Relaxed crystal structures

Cu3Mg(OH)6Cl2 (P-3m1), relaxed in r2SCAN+U+rVV10:
{"group": "P-3m1", "cell": {"a": 6.21, "c": 5.693}, "sites": [["Cu", "3e", 0.5, 0, 0], ["Mg", "1a", 0, 0, 0], ["O", "6i", 0.175, 0.825, 0.1597], ["H", "6i", 0.1993, 0.8007, 0.3243], ["Cl", "2d", "1/3", "2/3", 0.6329]]}

Cu3Si4O10(OH)2 (C2/c), relaxed in r2SCAN+U+rVV10:
{"group": "C2/c", "cell": {"a": 9.009, "b": 5.382, "c": 18.841, "beta": 98.54}, "sites": [["Cu", "4a", 0, 0, 0], ["Cu", "8f", 0.6658, 0.9995, 0.0001], ["Si", "8f", 0.0473, 0.6136, 0.148], ["Si", "8f", 0.7107, 0.6136, 0.1476], ["O", "8f", 0.6856, 0.6171, 0.0605], ["O", "8f", 0.8511, 0.1207, 0.0584], ["O", "8f", 0.0187, 0.6173, 0.0608], ["O", "8f", 0.6357, 0.3661, 0.1765], ["O", "8f", 0.6398, 0.8652, 0.1765], ["O", "8f", 0.8882, 0.6117, 0.1779], ["H", "8f", 0.8673, 0.0945, 0.1096]]}

Sr2CuO2I2 (I4/mmm), relaxed in r2SCAN+U+rVV10:
{"group": "I4/mmm", "cell": {"a": 4.03, "c": 19.754}, "sites": [["Cu", "2a", 0, 0, 0], ["O", "4c", 0, 0.5, 0], ["Sr", "4e", 0, 0, 0.417], ["I", "4e", 0, 0, 0.1702]]}

Sr2CuO2I2 (P4/mnc), relaxed in r2SCAN+U+rVV10:
{"group": "P4/mnc", "cell": {"a": 8.999, "c": 21.02}, "sites": [["Cu", "2a", 0, 0, 0], ["Cu", "8h", 0.4003, 0.1999, 0], ["O", "4c", 0, 0.5, 0], ["O", "8h", 0.1996, 0.0996, 0], ["O", "8h", 0.6006, 0.2998, 0], ["Sr", "4e", 0, 0, 0.4222], ["Sr", "16i", 0.0999, 0.2994, 0.0781], ["I", "4e", 0, 0, 0.1633], ["I", "16i", 0.4015, 0.2006, 0.1599]]}

Ca2CuO2I2 (P4/mnc), relaxed in r2SCAN+U+rVV10:
{"group": "P4/mnc", "cell": {"a": 8.755, "c": 20.4}, "sites": [["Cu", "2a", 0, 0, 0], ["Cu", "8h", 0.4002, 0.1999, 0], ["O", "4c", 0, 0.5, 0], ["O", "8h", 0.1998, 0.0996, 0], ["O", "8h", 0.6004, 0.2999, 0], ["Ca", "4e", 0, 0, 0.4258], ["Ca", "16i", 0.1, 0.2997, 0.0744], ["I", "4e", 0, 0, 0.1593], ["I", "16i", 0.4016, 0.2006, 0.1566]]}

Ca2CuO2Br2 (P4/mnc), relaxed in r2SCAN+U+rVV10:
{"group": "P4/mnc", "cell": {"a": 8.594, "c": 18.791}, "sites": [["Cu", "2a", 0, 0, 0], ["Cu", "8h", 0.4001, 0.1999, 0], ["O", "4c", 0, 0.5, 0], ["O", "8h", 0.1999, 0.0997, 0], ["O", "8h", 0.6003, 0.2998, 0], ["Ca", "4e", 0, 0, 0.4182], ["Ca", "16i", 0.1001, 0.2999, 0.0819], ["Br", "4e", 0, 0, 0.1598], ["Br", "16i", 0.4021, 0.2008, 0.1573]]}

Ca2CuO2I2 (P4/mcc), relaxed in r2SCAN+U+rVV10:
{"group": "P4/mcc", "cell": {"a": 8.756, "c": 20.397}, "sites": [["Cu", "2b", 0, 0, 0], ["Cu", "8m", 0.3998, 0.2001, 0], ["O", "4e", 0, 0.5, 0], ["O", "8m", 0.2002, 0.1004, 0], ["O", "8m", 0.5996, 0.3001, 0], ["Ca", "4h", 0.5, 0.5, 0.0746], ["Ca", "16n", 0.1, 0.3004, 0.0744], ["I", "4g", 0, 0, 0.1548], ["I", "16n", 0.3984, 0.1999, 0.1577]]}

SrCaCuO2I2 (P4nc), relaxed in r2SCAN+U+rVV10:
{"group": "P4nc", "cell": {"a": 8.871, "c": 20.753}, "sites": [["Cu", "2a", 0, 0, 0], ["Cu", "8c", 0.4002, 0.1999, 0.0003], ["O", "4b", 0, 0.5, 1.002], ["O", "8c", 0.1998, 0.0996, 1.0017], ["O", "8c", 0.6005, 0.2999, 1.0019], ["Sr", "2a", 0, 0, 0.583], ["Sr", "8c", 0.0999, 0.2993, 0.0833], ["Ca", "2a", 0, 0, 0.4312], ["Ca", "8c", 0.1001, 0.2997, 0.931], ["I", "2a", 0, 0, 0.1709], ["I", "8c", 0.4015, 0.2005, 0.1675], ["I", "2a", 0, 0, 0.8477], ["I", "8c", 0.4019, 0.2007, 0.8505]]}

SrCaCuO2I2 (P4nc), relaxed in optB88-vdW:
{"group": "P4nc", "cell": {"a": 8.91, "c": 20.843}, "sites": [["Cu", "2a", 0, 0, 0], ["Cu", "8c", 0.4003, 0.1998, 0.0002], ["O", "4b", 0, 0.5, 0.0017], ["O", "8c", 0.1997, 0.0995, 0.0014], ["O", "8c", 0.6006, 0.2999, 0.0016], ["Sr", "2a", 0, 0, 0.5834], ["Sr", "8c", 0.0999, 0.2992, 0.0837], ["Ca", "2a", 0, 0, 0.4306], ["Ca", "8c", 0.1001, 0.2996, 0.9304], ["I", "2a", 0, 0, 0.1719], ["I", "8c", 0.4016, 0.2006, 0.1685], ["I", "2a", 0, 0, 0.8462], ["I", "8c", 0.4021, 0.2007, 0.8493]]}

SrCaCuO2I2 (I4mm), relaxed in r2SCAN+U+rVV10:
{"group": "I4mm", "cell": {"a": 3.971, "c": 19.574}, "sites": [["Cu", "2a", 0, 0, 0], ["O", "4b", 0, 0.5, 0.0015], ["Sr", "2a", 0, 0, 0.5878], ["Ca", "2a", 0, 0, 0.4265], ["I", "2a", 0, 0, 0.1774], ["I", "2a", 0, 0, 0.8407]]}

SrCaCuO2I2 (Cmcm), relaxed in r2SCAN+U+rVV10:
{"group": "Cmcm", "cell": {"a": 5.625, "b": 19.537, "c": 5.625}, "sites": [["Cu", "4c", 0, 0.75, 0.25], ["O", "8d", 0.25, 0.25, 0], ["Sr", "4c", 0, 0.3361, 0.25], ["Ca", "4c", 0, 0.175, 0.25], ["I", "4c", 0, 0.9184, 0.25], ["I", "4c", 0, 0.5817, 0.25]]}
